Relaxed structures: Fm-3m Cs2PbCl6(100) on Fm-3m Cs2SnCl6(100)

1 cell of Cs2PbCl6(100) on 1 of Cs2SnCl6(100), with [011] along [011]; the film is strained by −0.9% and −0.9% in the plane and +1.1% along its normal. The learned potential PET-MAD placed the film on the substrate, for up to three pairs of terminations. DFT then relaxed up to 6 Å on each side of the interface, with the rest of the substrate held and the rest of the film rigid, and the same atoms of each slab alone.

The interface (48 Cl, 16 Cs, 4 Pb and 4 Sn atoms), relaxed in r2SCAN+rVV10:
72
Lattice="7.2744 0 0 0 7.2744 0 0 0 56" pbc="T T F"
Cl 3.633 3.631 7.188
Cs 3.63 7.272 7.383
Cl 1.907 1.899 9.671
Cl 5.361 1.898 9.667
Sn 3.636 3.632 9.655
Cl 1.911 5.366 9.671
Cl 5.363 5.363 9.663
Cl 3.64 3.636 12.108
Cs 0.003 3.636 12.247
Cs 3.639 7.272 12.305
Cl 7.272 7.273 12.412
Sn 0 0 14.869
Cl 1.734 1.734 14.869
Cl 5.541 1.734 14.869
Cl 1.734 5.541 14.869
Cl 5.541 5.541 14.869
Cl 0 0 17.32
Cs 3.637 0 17.441
Cs 0 3.637 17.441
Cl 3.637 3.637 17.561
Cl 1.904 1.904 20.013
Cl 5.371 1.904 20.013
Sn 3.637 3.637 20.013
Cl 1.904 5.371 20.013
Cl 5.371 5.371 20.013
Cl 3.638 3.636 22.466
Cs 0.002 3.633 22.606
Cs 3.64 7.272 22.605
Cl 0.004 7.269 22.741
Cl 1.738 1.727 25.197
Cl 5.545 1.727 25.198
Cl 1.738 5.534 25.195
Cl 5.545 5.534 25.196
Sn 0.004 7.268 25.196
Cl 0.005 7.266 27.65
Cs 0.007 3.628 27.794
Cs 3.643 7.264 27.794
Cl 3.644 3.626 27.857
Cl 1.847 1.829 30.409
Cl 5.441 1.828 30.408
Pb 3.645 3.625 30.408
Cl 1.849 5.422 30.41
Cl 5.442 5.421 30.409
Cs 0.008 3.623 33.025
Cl 3.646 3.624 32.957
Cs 3.647 7.261 33.026
Cl 0.008 7.259 33.092
Cl 1.833 1.745 35.638
Cl 5.526 1.813 35.644
Cl 1.768 5.433 35.643
Cl 5.459 5.503 35.645
Pb 0.009 7.26 35.642
Cl 0.011 7.262 38.195
Cs 0.009 3.624 38.266
Cl 3.646 3.622 38.335
Cs 3.646 7.26 38.263
Cl 5.405 1.796 40.888
Cl 1.822 1.865 40.89
Pb 3.647 3.623 40.887
Cl 5.47 5.382 40.883
Cl 1.889 5.45 40.888
Cl 3.645 3.624 43.437
Cs 0.005 3.628 43.498
Cl 0.006 7.261 43.642
Cs 3.642 7.265 43.557
Cl 1.793 1.782 46.172
Cl 5.498 1.792 46.169
Cl 1.783 5.461 46.174
Cl 5.489 5.473 46.176
Pb 0.005 7.264 46.188
Cs -0.001 3.628 48.467
Cl 0.002 7.264 48.756

The strained slab of Fm-3m Cs2PbCl6(100) alone (24 Cl, 8 Cs and 4 Pb atoms), relaxed in r2SCAN+rVV10:
36
Lattice="7.2744 0 0 0 7.2744 0 0 0 34.56" pbc="T T F"
Cl 3.647 3.613 6.79
Cs 3.644 7.248 7.104
Cl 1.857 1.814 9.396
Cl 5.436 1.809 9.395
Pb 3.65 3.612 9.361
Cl 1.861 5.415 9.399
Cl 5.44 5.412 9.395
Cl 3.651 3.613 11.918
Cs 0.014 3.612 11.997
Cs 3.651 7.248 12.052
Cl 0.01 7.252 12.105
Cl 1.836 1.74 14.653
Cl 5.529 1.808 14.659
Cl 1.77 5.428 14.658
Cl 5.462 5.498 14.66
Pb 0.012 7.255 14.658
Cl 0.013 7.257 17.21
Cs 0.012 3.619 17.282
Cs 3.649 7.255 17.279
Cl 3.649 3.617 17.35
Cl 5.408 1.791 19.903
Cl 1.825 1.861 19.905
Pb 3.65 3.618 19.903
Cl 1.892 5.446 19.904
Cl 5.473 5.377 19.898
Cs 0.008 3.623 22.513
Cl 3.648 3.619 22.452
Cs 3.645 7.261 22.573
Cl 0.009 7.257 22.657
Cl 1.795 1.777 25.188
Cl 5.501 1.787 25.184
Cl 1.786 5.456 25.189
Cl 5.492 5.468 25.192
Pb 0.007 7.259 25.204
Cs 0.002 3.623 27.483
Cl 0.004 7.259 27.771
